Relaxed structures from a DFT study of these cases:
- an O vacancy with added H near the interface of amorphous SiO2 on amorphous InGaZnO4
- an O vacancy near the interface of amorphous SiO2 on amorphous InGaZnO4

They can include metastable forms and reference structures, such as a clean host or a free molecule. Learned potentials proposed many of the starting structures, and made any amorphous part.

A periodic cell (Ga20HIn20O149Si35Zn20, charge +1), relaxed in r2SCAN:
245
Lattice="11 0 0 0 11 0 0 0 26.3236" pbc="T T T"
O 4.828 10.314 0.022
O 7.624 9.919 0.195
Si 9.304 10.092 0.151
O 6.891 1.887 0.427
O 9.645 0.588 0.529
O 1.514 7.495 0.519
O 4.801 3.728 0.55
Ga 6.348 0.173 0.749
O 2.242 2.586 0.742
Zn 0.403 5.834 0.735
O 2.181 10.533 0.807
In 5.403 5.749 0.878
O 9.484 6.018 1.02
Zn 9.003 2.242 1.145
O 6.632 7.412 1.101
O 9.99 9.027 1.19
In 8.58 7.588 1.92
Ga 0.897 8.685 1.966
Zn 2.867 3.95 2.102
In 1.936 1.046 2.213
O 0.937 4.684 2.241
O 6.063 10.786 2.496
O 4.26 5.383 2.636
Zn 4.624 9.384 2.732
Ga 10.487 3.522 2.806
O 2.704 8.464 2.822
O 6.043 2.846 3.13
O 10.933 7.429 3.094
O 0.745 10.244 3.123
O 0.419 2.005 3.302
O 3.53 10.938 3.348
O 3.137 2.546 3.469
Zn 7.89 2.51 3.523
Zn 3.628 6.984 3.737
O 8.141 8.553 3.684
Ga 5.525 4.505 3.755
O 6.993 5.614 3.893
Zn 7.411 10.299 3.88
In 5.059 1.216 4.016
Zn 0.698 5.822 3.988
O 8.581 0.834 4.195
Ga 2.251 9.855 4.16
O 5.118 8.198 4.254
O 10.215 4.444 4.455
In 10.659 0.585 4.664
In 9.936 8.153 4.802
O 2.392 6.089 4.896
Zn 6.808 7.396 4.878
Ga 2.567 2.202 5.206
O 6.169 10.882 5.284
O 1.762 0.546 5.389
O 4.753 4.559 5.424
O 7.283 3.09 5.533
In 8.303 4.937 5.457
O 2.657 8.985 5.692
O 8.558 6.955 5.848
O 10.616 9.801 5.752
O 4.279 1.893 5.92
Zn 5.025 9.296 5.982
O 0.182 6.927 6.068
O 10.108 1.815 6.317
O 1.839 3.558 6.265
Zn 10.835 3.617 6.313
Ga 3.146 4.973 6.272
In 7.931 1.213 6.383
Ga 1.875 7.51 6.496
Ga 5.6 3.468 6.722
O 6.206 7.923 6.946
O 9.455 4.747 7.278
In 2.005 10.46 7.258
O 3.026 6.391 7.415
O 8.206 10.443 7.413
Ga 10.025 6.583 7.52
O 6.137 1.807 7.617
O 6.622 4.879 7.581
Zn 10.069 9.776 7.636
O 4.236 10.129 7.576
Ga 4.506 0.946 7.69
O 3.995 3.901 7.886
Ga 7.527 8.797 7.887
O 1.529 8.583 8.135
O 2.735 1.266 8.163
O 9.226 8.079 8.275
Zn 10.361 1.629 8.363
Ga 2.382 3.029 8.45
Zn 5.653 6.59 8.355
O 8.488 2.2 8.451
O 0.325 10.967 8.463
Ga 7.952 4.007 8.603
O 0.545 3.22 8.757
O 0.382 6.106 8.763
Ga 6.805 1.469 9.424
In 2.277 6.96 9.385
O 4.339 7.627 9.479
O 6.852 9.102 9.591
O 5.017 0.708 9.688
Ga 10.768 4.645 9.672
Zn 4.821 4.1 9.85
In 4.765 9.6 9.768
O 6.611 3.306 9.91
O 8.932 4.915 9.902
Zn 0.911 9.661 10.001
O 3.118 3.032 10.237
O 6.264 6.098 10.389
O 3.469 5.554 10.567
O 2.83 10.123 10.731
O 7.656 0.707 10.861
In 8.354 9.643 10.918
O 10.297 10.361 10.851
In 3.127 1.128 10.986
O 1.37 8.007 11.066
Ga 7.913 5.856 11.195
O 0.52 4.981 11.327
Ga 4.765 6.731 11.304
O 9.755 2.546 11.41
Zn 2.347 4.269 11.523
O 8.945 7.311 11.65
Ga 10.561 0.924 11.829
In 7.726 2.665 11.824
O 1.261 1.623 11.961
O 4.76 8.514 12.015
O 5.691 2.525 12.338
In 0.126 6.924 12.341
Zn 10.547 3.863 12.621
O 7.597 4.661 12.567
In 2.687 8.942 12.72
O 7.571 9.492 12.839
O 3.59 1.123 13.059
O 4.562 5.737 13.06
O 9.91 0.081 13.407
O 2.18 6.882 13.376
Si 5.096 1.553 13.531
O 2.448 4.184 13.451
Zn 8.497 7.899 13.546
Ga 5.748 9.212 13.514
O 5.921 0.151 13.646
O 10.232 5.528 13.653
O 10.391 8.414 13.68
O 1.357 10.18 13.734
Zn 7.898 0.22 13.755
In 5.949 4.239 13.891
Si 3.109 5.639 13.883
In 1.889 2.057 13.988
O 8.202 2.127 14.01
O 10.843 2.709 14.139
Si 10.823 9.908 14.131
O 6.614 7.753 14.375
O 4.067 9.233 14.491
O 5.09 2.551 14.776
Si 9.452 2.578 14.974
Si 9.746 5.486 15.196
O 8.634 6.678 15.401
O 9.08 4.057 15.537
O 6.347 5.309 15.537
O 3.416 5.656 15.473
Si 6.978 6.748 15.61
O 10.371 10.055 15.699
O 2.099 2.062 15.967
Si 4.037 9.716 16.059
O 9.713 1.58 16.214
O 0.011 5.732 16.155
O 5.371 10.607 16.261
O 7.891 10.79 16.425
O 2.729 10.554 16.475
Si 9.496 0.035 16.636
Si 3.583 5.131 17.002
O 6.624 7.437 17.026
Si 2.459 1.034 17.125
O 4.396 3.76 17.071
O 4.188 8.485 17.083
Si 6.509 0.201 17.216
O 6.308 1.798 17.384
O 2.084 4.96 17.62
Si 0.578 5.544 17.642
Si 4.959 2.537 17.931
Si 5.233 7.527 17.856
O 3.779 1.432 18.001
O 4.431 6.137 17.958
O 1.252 0.961 18.203
O 9.898 10.802 18.176
O 0.59 7.025 18.309
O 10.594 4.589 18.519
O 6.49 10.542 18.699
Si 10.907 0.739 19.036
O 10.078 2.107 19.311
O 5.712 8.098 19.308
O 5.358 3.09 19.418
O 2.622 8.17 19.608
Si 1.193 7.414 19.739
Si 10.342 3.616 19.779
Si 5.891 9.621 19.874
O 4.383 10.023 20.338
O 0.264 0.053 20.448
O 3.105 3.956 20.437
O 0.197 8.408 20.541
O 1.425 6.063 20.591
O 0.626 3.572 20.749
Si 4.693 3.858 20.653
O 9.114 4.161 20.73
O 5.2 5.392 20.833
Si 3.356 8.897 20.863
Si 1.797 4.591 21.108
O 6.781 9.755 21.216
Si 0.626 9.764 21.332
O 2.202 9.654 21.709
O 4.078 7.731 21.751
O 4.984 3.067 22.04
Si 5.026 6.457 22.032
Si 8.823 3.998 22.302
O 6.534 6.957 22.315
O 7.562 3.047 22.582
O 1.968 4.719 22.712
O 10.846 9.877 22.728
Si 6.764 10.359 22.736
O 6.077 0.826 22.77
O 8.94 8.079 22.875
Si 6.114 2.414 22.973
O 10.124 3.398 23.069
O 8.569 5.441 23.091
O 8.334 10.643 23.115
Si 7.854 6.943 23.191
O 4.417 5.654 23.337
Si 9.46 9.531 23.43
O 6.104 9.357 23.796
Si 2.975 5.125 23.895
O 5.843 2.774 24.532
Si 10.656 3.372 24.586
O 2.335 6.389 24.706
O 0.9 2.394 24.78
O 3.08 3.787 24.821
O 7.526 6.998 24.79
H 8.921 1.989 25.045
O 9.739 9.527 25.016
O 3.121 0.991 25.137
O 2.853 9.122 25.109
O 10.756 4.832 25.283
O 9.29 2.805 25.417
Si 2.396 2.439 25.454
In 8.716 5.431 25.56
In 6.117 8.488 25.636
Si 2.731 7.601 25.718
Si 3.219 10.527 25.898
Si 6.089 3.172 26.078
O 7.034 4.508 26.229
O 4.279 7.271 26.195

A periodic cell (Ga20HIn20O149Si35Zn20, charge +3), relaxed in HSE06:
245
Lattice="11 0 0 0 11 0 0 0 26.3236" pbc="T T T"
O 4.429 7.41 0.067
O 7.533 10.128 0.076
O 7.07 4.515 0.258
O 4.698 4.226 0.401
Zn 0.591 5.941 0.556
O 1.648 7.644 0.6
Ga 6.151 0.229 0.745
O 6.285 2.029 0.714
O 2.814 2.406 0.749
O 2.188 10.452 0.795
O 6.96 7.537 1.038
Zn 9.495 1.781 1.107
O 9.72 6.151 1.065
O 9.986 9.387 1.078
In 5.672 5.973 1.186
Zn 3.279 4.113 1.825
O 1.498 4.93 1.921
In 8.889 7.759 1.919
Ga 1.075 8.947 1.908
In 1.968 1.12 2.128
O 0.064 2.155 2.322
H 5.849 2.702 2.266
O 5.88 10.73 2.476
O 8.804 0.853 2.653
O 4.461 5.522 2.811
Zn 4.497 9.463 2.898
Ga 0.626 3.766 3.021
O 2.686 8.664 3.011
O 5.343 2.915 3.079
O 10.898 7.863 3.099
O 0.762 10.518 3.072
Zn 7.645 10.545 3.411
O 3.442 0.223 3.482
O 2.23 2.864 3.595
O 8.061 8.664 3.576
O 7.096 5.635 3.728
Zn 3.585 7.011 3.774
Ga 5.674 4.532 4.021
In 10.328 0.904 4.107
O 10.534 4.729 4.133
Zn 0.603 6.348 4.119
In 5.209 1.14 4.173
Ga 2.133 10.146 4.293
O 5.071 8.24 4.412
Zn 6.864 7.42 4.738
In 9.748 8.511 4.832
O 6.846 0.333 5.023
O 2.309 6.258 4.982
In 8.611 4.813 5.085
Ga 2.425 2.217 5.314
O 1.405 0.671 5.425
O 6.968 3.48 5.449
O 9.71 2.364 5.516
O 4.604 4.65 5.516
O 9.784 10.41 5.514
O 8.617 6.896 5.625
O 4.115 1.75 5.84
O 2.479 9.207 5.811
O 0.101 7.379 6.017
Zn 4.713 8.924 6.204
In 7.889 1.578 6.298
Ga 2.991 5.085 6.318
O 1.787 3.588 6.439
Ga 1.764 7.72 6.656
Zn 10.758 3.444 6.783
Ga 5.577 3.76 6.855
O 6.227 7.977 7.04
O 9.413 4.884 7.155
Ga 9.841 6.768 7.315
In 1.816 10.685 7.361
O 6.053 2.01 7.514
O 2.862 6.512 7.471
Zn 9.73 10.324 7.501
O 4.259 10.169 7.567
Ga 4.506 0.989 7.672
O 6.541 5.021 7.84
O 7.759 10.894 7.819
O 9.146 8.43 7.901
Ga 7.392 9.054 7.948
O 3.943 4.01 7.968
O 2.74 1.335 8.187
O 8.619 2.378 8.245
O 1.547 8.813 8.295
O 0.076 0.301 8.384
Ga 2.372 3.098 8.497
Ga 7.922 4.075 8.622
Zn 5.788 6.708 8.565
O 0.24 6.383 8.659
O 0.495 3.379 8.771
Ga 6.921 1.285 9.179
Zn 10.21 1.779 9.311
In 2.292 7.011 9.458
O 4.342 7.646 9.536
O 5.087 0.686 9.593
Ga 10.752 4.919 9.587
O 6.841 8.972 9.712
In 4.744 9.619 9.772
O 6.695 3.153 9.869
Zn 4.896 4.032 9.874
O 8.928 4.945 9.9
Zn 0.899 9.581 10.072
O 3.128 3.013 10.281
O 3.422 5.576 10.609
O 6.239 6.004 10.551
O 7.748 0.64 10.7
O 2.865 10.135 10.779
O 10.33 10.329 10.875
In 8.362 9.613 10.982
In 3.167 1.127 11.061
O 1.389 7.96 11.152
O 9.808 2.332 11.252
O 0.48 4.987 11.284
Ga 7.925 5.782 11.277
Ga 4.736 6.671 11.405
Zn 2.326 4.275 11.539
In 7.691 2.489 11.733
O 8.971 7.218 11.727
Ga 10.645 0.794 12.011
O 1.295 1.571 12.015
O 4.741 8.434 12.092
O 5.683 2.423 12.326
In 0.17 6.851 12.448
Zn 10.484 3.799 12.515
O 7.705 4.463 12.549
In 2.716 8.878 12.786
O 7.585 9.427 12.881
O 3.586 1.101 13.13
O 4.581 5.621 13.111
O 2.221 6.807 13.412
O 2.434 4.129 13.47
O 9.908 10.935 13.488
O 5.904 0.06 13.643
Si 5.116 1.479 13.552
Zn 8.515 7.832 13.601
Ga 5.756 9.119 13.558
O 10.316 5.409 13.718
O 10.412 8.298 13.776
O 1.353 10.078 13.756
Zn 7.868 0.094 13.925
O 8.215 1.999 13.929
In 6.038 4.138 13.888
Si 3.131 5.559 13.931
In 1.906 2.072 14.042
O 10.797 2.591 14.004
Si 10.849 9.787 14.216
O 6.663 7.707 14.455
O 4.087 9.132 14.537
O 5.184 2.478 14.787
Si 9.444 2.466 14.904
Si 9.762 5.352 15.238
O 8.659 6.551 15.426
O 9.056 3.924 15.486
O 6.356 5.235 15.517
O 3.388 5.578 15.52
Si 7.012 6.652 15.653
O 10.396 9.946 15.775
O 1.976 1.905 16.018
Si 4.063 9.622 16.093
O 9.741 1.485 16.151
O 10.957 5.525 16.294
O 5.374 10.552 16.264
O 7.888 10.757 16.382
O 2.737 10.429 16.489
Si 9.5 10.968 16.641
Si 3.581 5.042 17.036
O 4.406 3.678 17.063
O 6.663 7.291 17.091
O 4.259 8.415 17.128
Si 6.51 0.138 17.216
Si 2.427 0.886 17.151
O 6.295 1.723 17.428
O 2.097 4.795 17.665
Si 0.585 5.358 17.754
Si 4.924 2.448 17.933
Si 5.266 7.425 17.899
O 3.749 1.345 17.982
O 4.42 6.06 17.981
O 9.829 10.74 18.191
O 1.278 0.707 18.283
O 0.627 6.84 18.413
O 10.647 4.412 18.704
O 6.516 10.449 18.681
Si 10.926 0.51 19.098
O 5.74 8.025 19.347
O 5.255 2.992 19.432
O 10.222 1.912 19.479
O 2.659 8.094 19.645
Si 1.329 7.187 19.806
Si 10.425 3.418 19.945
Si 5.897 9.562 19.864
O 4.397 9.964 20.351
O 1.774 5.804 20.503
O 0.181 10.695 20.465
Si 4.737 3.72 20.742
O 0.318 8.045 20.742
O 4.99 5.318 20.769
O 9.158 3.793 20.941
Si 3.39 8.828 20.893
O 0.643 3.482 20.991
O 3.159 3.53 20.976
O 6.788 9.802 21.208
Si 1.878 4.433 21.32
Si 0.652 9.487 21.404
O 4.148 7.698 21.789
O 2.228 9.552 21.762
O 5.506 3.07 22.017
Si 4.983 6.342 22.013
O 6.538 6.647 22.279
Si 8.972 3.712 22.519
O 8.844 7.799 22.698
O 10.831 9.594 22.8
Si 6.771 10.25 22.755
O 1.856 4.855 22.881
O 7.897 2.515 22.952
O 6.106 0.701 23.088
O 8.557 5.138 23.146
O 8.421 10.5 23.089
Si 6.257 2.3 23.162
Si 7.827 6.635 23.193
O 4.383 5.563 23.324
Si 9.403 9.16 23.347
O 10.183 3.06 23.447
O 6.234 9.138 23.74
Zn 9.108 1.232 24.046
Si 3.001 5.051 23.995
O 5.963 2.917 24.621
O 3.154 3.576 24.675
O 7.532 6.754 24.777
O 9.416 8.997 24.944
O 2.975 0.838 24.994
Si 10.693 3.468 24.996
O 2.534 6.225 25.025
O 2.888 9.025 25.049
O 10.872 5.054 25.17
O 0.901 2.462 25.275
Si 2.506 2.329 25.479
In 6.222 8.459 25.635
O 9.624 0.535 25.747
In 8.762 5.346 25.82
Si 2.889 7.59 25.842
Si 3.19 10.438 25.822
O 9.41 3.138 25.948
Si 5.972 3.376 26.182
Si 9.182 10.04 26.171
O 4.792 10.321 26.21

A periodic cell (Ga20HIn20O149Si35Zn20, charge +3), relaxed in HSE06:
245
Lattice="11 0 0 0 11 0 0 0 26.3236" pbc="T T T"
O 7.11 4.519 0.028
O 4.408 7.305 0.014
O 7.632 9.918 0.15
O 6.86 1.835 0.447
Zn 0.562 5.965 0.605
O 1.642 7.654 0.582
O 4.96 3.754 0.739
Ga 6.326 0.137 0.764
O 2.627 2.568 0.817
O 2.27 10.521 0.803
O 9.667 6.097 1.043
O 6.902 7.402 1.029
Zn 9.412 1.684 1.117
In 5.64 5.816 1.114
O 10.071 9.216 1.102
In 8.801 7.659 1.948
Ga 0.979 8.89 1.927
Zn 3.137 4.113 2.034
In 1.903 1.12 2.113
O 1.382 5.034 2.09
H 5.31 3.046 2.171
O 10.979 2.151 2.306
O 5.887 10.732 2.483
O 8.803 0.742 2.699
O 4.41 5.494 2.773
Zn 4.456 9.482 2.856
Ga 0.498 3.738 3.047
O 2.648 8.656 2.992
O 10.867 7.787 3.124
O 0.732 10.496 3.052
O 5.365 2.93 3.15
O 3.417 0.233 3.463
Zn 7.62 10.49 3.494
O 2.164 2.878 3.584
O 8.036 8.609 3.594
O 7.062 5.656 3.761
Zn 3.577 7.022 3.765
In 10.308 0.853 4.15
In 5.201 1.131 4.147
Ga 5.656 4.542 4.053
Zn 0.64 6.271 4.061
O 10.468 4.704 4.202
Ga 2.117 10.136 4.265
O 5.036 8.262 4.397
Zn 6.82 7.426 4.8
In 9.745 8.445 4.84
O 2.311 6.265 4.986
O 6.798 0.312 5.064
In 8.56 4.831 5.14
Ga 2.404 2.22 5.307
O 1.369 0.679 5.387
O 6.942 3.48 5.476
O 4.591 4.69 5.54
O 9.775 10.34 5.527
O 9.688 2.312 5.552
O 8.576 6.893 5.686
O 4.096 1.754 5.815
O 2.437 9.22 5.804
O 0.079 7.34 6.048
Zn 4.686 8.944 6.19
In 7.852 1.571 6.321
Ga 2.967 5.09 6.335
O 1.758 3.592 6.424
Ga 1.739 7.723 6.655
Zn 10.731 3.438 6.778
Ga 5.548 3.768 6.873
O 6.204 7.983 7.022
O 9.386 4.873 7.198
In 1.764 10.688 7.342
Ga 9.826 6.765 7.357
O 6.014 2.015 7.526
O 2.837 6.521 7.479
Zn 9.701 10.3 7.511
O 4.244 10.167 7.565
Ga 4.475 0.986 7.656
O 7.735 10.891 7.822
O 6.515 5.03 7.852
Ga 7.365 9.054 7.949
O 3.903 4.013 7.963
O 9.118 8.419 7.953
O 2.708 1.335 8.148
O 8.567 2.375 8.271
O 1.523 8.822 8.295
O 0.038 0.317 8.359
Ga 2.34 3.089 8.497
Ga 7.899 4.087 8.638
Zn 5.772 6.719 8.574
O 0.225 6.379 8.689
O 0.469 3.37 8.768
Ga 6.882 1.306 9.194
Zn 10.17 1.772 9.312
In 2.277 7.007 9.464
O 4.321 7.649 9.54
O 5.047 0.695 9.597
Ga 10.735 4.904 9.599
O 6.811 8.985 9.712
In 4.718 9.624 9.77
O 6.655 3.173 9.883
Zn 4.858 4.04 9.882
O 8.914 4.935 9.924
Zn 0.89 9.578 10.081
O 3.097 3.005 10.274
O 3.435 5.564 10.608
O 6.246 6.043 10.556
O 7.722 0.655 10.703
O 2.846 10.137 10.785
O 10.317 10.346 10.863
In 8.344 9.63 10.972
In 3.164 1.127 11.071
O 1.385 7.958 11.153
O 9.795 2.336 11.257
O 0.479 4.983 11.289
Ga 7.92 5.795 11.29
Ga 4.735 6.679 11.411
Zn 2.321 4.274 11.542
In 7.68 2.504 11.741
O 8.975 7.228 11.729
Ga 10.64 0.802 12.011
O 1.29 1.579 12.02
O 4.734 8.444 12.096
O 5.675 2.429 12.334
In 0.162 6.855 12.446
Zn 10.479 3.803 12.52
O 7.691 4.475 12.559
In 2.714 8.881 12.795
O 7.581 9.442 12.877
O 3.583 1.103 13.136
O 4.58 5.633 13.114
O 2.217 6.814 13.411
O 2.437 4.137 13.472
O 9.905 10.942 13.486
Si 5.112 1.486 13.561
Zn 8.515 7.85 13.598
Ga 5.755 9.13 13.559
O 5.904 0.07 13.655
O 10.309 5.416 13.715
O 10.413 8.306 13.774
O 1.352 10.088 13.752
Zn 7.868 0.108 13.937
O 8.215 2.018 13.942
In 6.03 4.147 13.899
Si 3.13 5.569 13.932
In 1.903 2.08 14.043
O 10.797 2.6 14.007
Si 10.849 9.795 14.212
O 6.664 7.713 14.446
O 4.09 9.142 14.544
O 5.177 2.486 14.794
Si 9.448 2.482 14.914
Si 9.77 5.374 15.241
O 8.662 6.566 15.428
O 9.079 3.941 15.507
O 6.362 5.245 15.524
O 3.391 5.594 15.52
Si 7.014 6.666 15.652
O 10.404 9.954 15.772
O 1.994 1.935 16.017
Si 4.068 9.635 16.101
O 9.751 1.494 16.153
O 10.979 5.579 16.278
O 5.387 10.55 16.279
O 7.898 10.766 16.371
O 2.748 10.455 16.486
Si 9.51 10.976 16.637
Si 3.588 5.058 17.036
O 4.414 3.694 17.055
O 6.663 7.315 17.084
O 4.251 8.427 17.137
Si 6.527 0.145 17.221
Si 2.44 0.913 17.15
O 6.308 1.731 17.418
O 2.103 4.814 17.665
Si 0.595 5.389 17.743
Si 4.941 2.466 17.922
Si 5.27 7.443 17.902
O 3.763 1.367 17.984
O 4.429 6.074 17.981
O 9.839 10.746 18.185
O 1.283 0.738 18.27
O 0.653 6.855 18.432
O 10.628 4.442 18.658
O 6.558 10.463 18.689
Si 10.928 0.54 19.082
O 5.758 8.043 19.347
O 10.208 1.939 19.438
O 5.293 3.026 19.41
O 2.683 8.13 19.64
Si 1.36 7.213 19.82
Si 10.416 3.447 19.9
Si 5.94 9.576 19.875
O 4.442 9.998 20.351
O 0.193 10.735 20.448
O 1.813 5.846 20.549
Si 4.767 3.756 20.716
O 4.992 5.358 20.747
O 0.349 8.083 20.746
O 0.665 3.51 20.905
O 3.191 3.54 20.938
O 9.144 3.83 20.888
Si 3.411 8.878 20.882
O 6.836 9.79 21.221
Si 1.902 4.43 21.294
Si 0.673 9.536 21.391
O 2.251 9.614 21.74
O 4.153 7.742 21.783
O 5.565 3.128 21.987
Si 4.989 6.387 21.985
O 6.545 6.703 22.235
Si 8.998 3.765 22.473
O 8.856 7.876 22.652
O 10.853 9.654 22.781
Si 6.798 10.259 22.768
O 1.889 4.763 22.881
O 6.136 0.728 23.007
O 7.937 2.58 23.004
Si 6.285 2.319 23.126
O 8.572 5.205 23.099
Si 7.845 6.705 23.129
O 8.418 10.526 23.191
O 10.293 3.227 23.297
O 4.393 5.611 23.301
Si 9.439 9.211 23.348
O 6.204 9.18 23.76
Si 3.006 5.122 23.978
Zn 8.964 1.369 24.356
O 5.901 2.859 24.594
O 7.561 6.827 24.719
Si 10.753 3.457 24.861
O 3.226 3.763 24.854
O 2.467 6.356 24.891
O 9.542 8.939 24.93
O 3.162 0.972 25.112
O 0.99 2.473 25.097
O 2.956 9.102 25.088
O 10.893 5.017 25.238
Si 2.555 2.442 25.523
In 6.213 8.394 25.624
O 9.422 2.961 25.689
In 8.803 5.399 25.685
Si 2.876 7.634 25.809
O 9.676 0.422 25.874
Si 3.295 10.511 25.866
Si 6.193 3.189 26.159
Si 9.274 9.902 26.205
O 4.894 10.306 26.251

A periodic cell (Ga20In20O150Si35Zn20), relaxed in r2SCAN:
245
Lattice="11 0 0 0 11 0 0 0 26.3236" pbc="T T T"
O 7.592 10.068 0.137
O 7.25 4.506 0.185
O 4.519 7.417 0.158
O 4.896 4.127 0.447
Zn 0.705 5.944 0.598
O 1.714 7.665 0.623
O 2.876 2.418 0.732
Ga 6.252 0.309 0.79
O 2.189 10.508 0.785
O 7.168 7.442 0.978
O 9.843 6.126 1.149
O 10.104 9.343 1.096
Zn 9.589 1.736 1.195
In 5.916 5.882 1.369
Zn 3.423 4.09 1.811
O 1.627 4.897 1.894
Ga 1.066 9.014 1.889
In 8.995 7.737 2.029
In 2.045 1.17 2.162
O 0.108 2.2 2.29
O 6.04 2.441 2.438
O 5.977 10.661 2.457
O 8.845 0.817 2.722
O 4.434 5.617 2.795
Zn 4.54 9.491 2.87
Ga 0.679 3.807 3.008
O 2.702 8.735 2.977
O 4.811 3.076 3.084
O 0.803 10.584 3.103
O 10.916 7.955 3.179
O 3.524 0.267 3.524
Zn 7.675 10.517 3.462
O 7.045 5.598 3.556
O 8.064 8.64 3.643
O 2.187 2.858 3.675
Zn 3.559 7.077 3.693
Ga 5.599 4.537 4.037
In 5.353 1.236 4.116
O 10.546 4.747 4.095
Zn 0.53 6.391 4.133
In 10.393 0.937 4.153
Ga 2.196 10.164 4.291
O 5.094 8.239 4.365
Zn 6.851 7.359 4.73
O 2.277 6.332 4.929
In 8.588 4.662 5.008
In 9.701 8.56 4.97
O 6.801 0.186 5.101
O 6.805 3.414 5.278
Ga 2.492 2.206 5.356
O 1.46 0.665 5.502
O 9.66 2.46 5.482
O 4.611 4.792 5.586
O 8.592 6.772 5.594
O 9.724 10.512 5.655
O 2.542 9.18 5.79
O 4.217 1.852 5.885
O 0.078 7.339 6.036
Zn 4.75 8.984 6.124
Ga 2.932 5.126 6.204
In 7.984 1.365 6.325
O 1.843 3.591 6.5
Ga 1.781 7.699 6.599
Zn 10.795 3.42 6.792
Ga 5.558 3.667 6.808
O 6.19 7.92 6.987
O 9.401 4.789 7.171
Ga 9.805 6.669 7.298
In 1.919 10.66 7.39
O 6.175 1.933 7.521
O 2.819 6.444 7.463
O 4.263 10.17 7.555
Ga 4.569 0.994 7.69
Zn 9.79 10.244 7.656
O 6.595 4.934 7.771
O 9.133 8.356 7.862
O 7.79 10.782 7.937
Ga 7.369 8.935 7.956
O 4.101 3.942 8.088
O 8.731 2.271 8.239
O 2.8 1.347 8.29
O 1.548 8.764 8.26
Zn 5.64 6.545 8.38
O 0.18 0.192 8.547
Ga 2.458 3.15 8.532
Ga 7.989 3.986 8.545
O 0.178 6.358 8.682
O 0.547 3.362 8.812
Ga 6.99 1.168 9.212
Zn 10.317 1.775 9.314
In 2.195 7.018 9.435
O 4.344 7.544 9.476
O 5.121 0.635 9.617
Ga 10.725 4.882 9.605
O 6.821 8.818 9.726
In 4.756 9.538 9.76
O 6.812 3.039 9.858
Zn 5.046 3.918 9.911
O 8.891 4.904 9.891
Zn 0.866 9.638 10.007
O 3.196 3.069 10.361
O 6.085 5.733 10.572
O 3.158 5.7 10.736
O 2.854 10.09 10.74
O 7.713 0.523 10.808
O 10.289 10.232 10.935
In 3.161 1.105 10.953
In 8.345 9.468 10.989
O 1.288 8.02 11.148
Ga 7.834 5.704 11.235
O 9.78 2.308 11.253
O 0.389 4.957 11.33
Ga 4.642 6.627 11.339
Zn 2.242 4.245 11.566
In 7.681 2.432 11.743
O 8.845 7.178 11.712
Ga 10.599 0.749 11.971
O 1.26 1.526 11.952
O 4.723 8.402 12.041
O 5.649 2.434 12.314
In 0.132 6.845 12.428
Zn 10.337 3.813 12.527
O 7.727 4.424 12.58
In 2.658 8.89 12.709
O 7.548 9.371 12.921
O 3.541 1.056 13.071
O 4.524 5.612 13.124
O 2.152 6.828 13.428
Si 5.058 1.456 13.516
O 2.365 4.131 13.511
Ga 5.716 9.084 13.518
O 9.869 10.953 13.505
O 5.864 0.044 13.604
Zn 8.451 7.757 13.606
O 10.258 5.428 13.742
Zn 7.833 0.083 13.833
O 10.336 8.29 13.761
O 1.309 10.071 13.772
In 5.972 4.119 13.856
Si 3.067 5.573 13.926
In 1.853 2.035 13.97
O 8.15 1.987 13.982
O 10.744 2.599 13.998
Si 10.796 9.775 14.204
O 6.573 7.641 14.45
O 4.05 9.12 14.499
O 5.098 2.442 14.768
Si 9.408 2.454 14.92
Si 9.716 5.353 15.258
O 9.036 3.913 15.528
O 6.316 5.171 15.535
O 3.32 5.652 15.526
O 8.596 6.539 15.459
Si 6.939 6.61 15.657
O 10.353 9.919 15.775
O 1.921 1.913 15.968
Si 4.027 9.615 16.05
O 9.723 1.473 16.168
O 10.914 5.557 16.312
O 5.34 10.539 16.25
O 2.705 10.434 16.439
O 7.85 10.743 16.396
Si 9.463 10.95 16.634
O 4.345 3.701 16.971
Si 3.525 5.069 17.017
Si 2.388 0.893 17.093
O 6.598 7.265 17.096
O 4.199 8.413 17.103
Si 6.47 0.149 17.199
O 6.254 1.744 17.367
O 2.055 4.788 17.672
Si 4.878 2.482 17.848
Si 0.545 5.361 17.768
O 3.711 1.369 17.923
Si 5.204 7.441 17.904
O 4.359 6.069 17.996
O 1.251 0.692 18.233
O 9.794 10.721 18.188
O 0.593 6.836 18.447
O 10.607 4.408 18.706
O 6.466 10.502 18.689
Si 10.91 0.493 19.072
O 5.204 3.083 19.323
O 5.685 8.08 19.337
O 10.232 1.902 19.461
O 2.615 8.133 19.63
Si 1.315 7.188 19.833
Si 5.837 9.621 19.878
Si 10.438 3.402 19.955
O 4.317 10.026 20.303
O 0.186 10.66 20.415
O 1.82 5.812 20.508
Si 4.792 3.799 20.679
O 5.01 5.403 20.697
O 0.305 8.022 20.793
O 0.717 3.476 20.926
O 9.171 3.76 20.94
Si 3.345 8.875 20.88
O 3.24 3.568 21.046
O 6.676 9.861 21.246
Si 1.918 4.443 21.342
Si 0.613 9.493 21.426
O 5.723 3.14 21.83
O 4.125 7.749 21.755
O 2.194 9.573 21.776
Si 4.992 6.408 21.967
O 6.535 6.768 22.218
Si 9.029 3.76 22.538
O 8.85 7.874 22.683
O 10.788 9.665 22.791
Si 6.708 10.313 22.817
O 1.879 4.884 22.899
O 8.532 5.215 23.043
O 6.089 0.821 23.094
Si 6.309 2.421 23.109
O 7.976 2.585 23.099
Si 7.829 6.702 23.137
O 8.318 10.498 23.151
O 10.355 3.346 23.346
O 4.409 5.587 23.252
Si 9.357 9.253 23.369
O 6.078 9.233 23.795
Si 3.054 5.091 23.998
O 5.902 3.219 24.449
O 3.218 3.627 24.686
O 7.527 6.818 24.72
Zn 8.444 1.673 24.932
Si 10.767 3.545 24.917
O 3.017 0.869 24.97
O 2.637 6.276 25.028
O 9.476 9.015 24.96
O 2.994 9.052 25.099
O 0.962 2.531 25.236
O 10.937 5.125 25.225
Si 2.556 2.363 25.47
In 6.252 8.468 25.69
O 9.457 3.134 25.818
In 8.85 5.547 25.817
O 9.651 0.536 25.909
Si 2.994 7.617 25.905
Si 3.245 10.492 25.85
Si 6.148 3.387 26.077
Si 9.238 10.01 26.227
O 6.827 1.853 26.279
O 4.831 10.428 26.287
